Relaxed point defects in Bi2TiO5 (Cmc21)

Each is one defect in a periodic cell, named by the atoms that it adds and removes. Nearby atoms may have rearranged, and its site needn't be the most stable one. Unless it was free, the lattice is the bulk crystal's, which may come from another functional.

One Ti vacancy (Bi16O40Ti7, net moment 2 μB), relaxed in r2SCAN:
63
Lattice="7.9777 2.7973 5.5637 7.9777 2.7973 -5.5637 15.9553 16.784 0" pbc="T T T"
O 14.487 10.218 -4.535
O 22.404 18.63 -4.503
Bi 21.074 15.277 -4.052
Bi 13.224 6.739 -3.971
Bi 10.594 3.955 -3.9
O 11.959 5.444 -2.79
O 20.186 13.707 -2.846
O 19.864 16.539 -2.793
O 12.02 8.403 -2.68
O 23.954 17.114 -2.446
O 15.964 8.842 -2.318
O 14.465 12.058 -1.901
O 6.488 3.525 -1.76
O 7.85 6.078 -1.837
O 14.406 6.322 -1.85
O 17.468 11.96 -1.767
O 9.575 3.672 -1.744
Ti 15.977 12.897 -1.461
O 22.414 14.735 -1.548
Ti 15.945 7.208 -1.345
Bi 13.138 9.871 -1.297
Bi 18.753 9.887 -1.322
Ti 23.947 15.653 -1.309
Ti 7.974 4.479 -1.208
Bi 26.581 18.457 -1.157
Bi 29.205 21.28 -1.222
Bi 21.453 12.817 -1.123
Bi 18.582 15.652 -1.106
Bi 21.28 18.37 -1.116
Bi 10.599 7.213 -1.036
O 4.044 2.863 -0.004
O 12.026 11.265 0.034
O 12.056 5.697 0.063
O 11.945 8.527 0.061
O 19.881 16.848 0.065
O 27.902 19.603 0.11
O 19.767 11.098 0.155
O 19.974 13.932 0.167
O 15.877 7.466 0.343
O 15.936 13.443 0.314
O 23.949 16.349 0.403
O 7.951 4.832 0.649
O 25.403 18.794 0.938
O 9.549 7.319 1.002
O 17.449 15.844 0.999
O 22.389 18.704 1.009
O 16.627 10.213 1.18
O 15.426 10.271 1.153
Ti 15.947 14.934 1.383
Ti 23.939 17.879 1.403
Ti 7.995 6.494 1.461
Bi 18.834 12.491 1.513
Bi 10.678 3.972 1.642
Bi 21.226 15.198 1.63
Bi 13.445 6.65 1.651
Bi 10.795 9.555 1.677
O 11.963 8.149 2.832
O 19.993 13.849 2.824
O 19.868 16.603 2.801
O 12.046 5.398 2.854
O 24.027 17.281 3.149
O 9.553 3.521 3.763
O 17.458 11.955 3.987
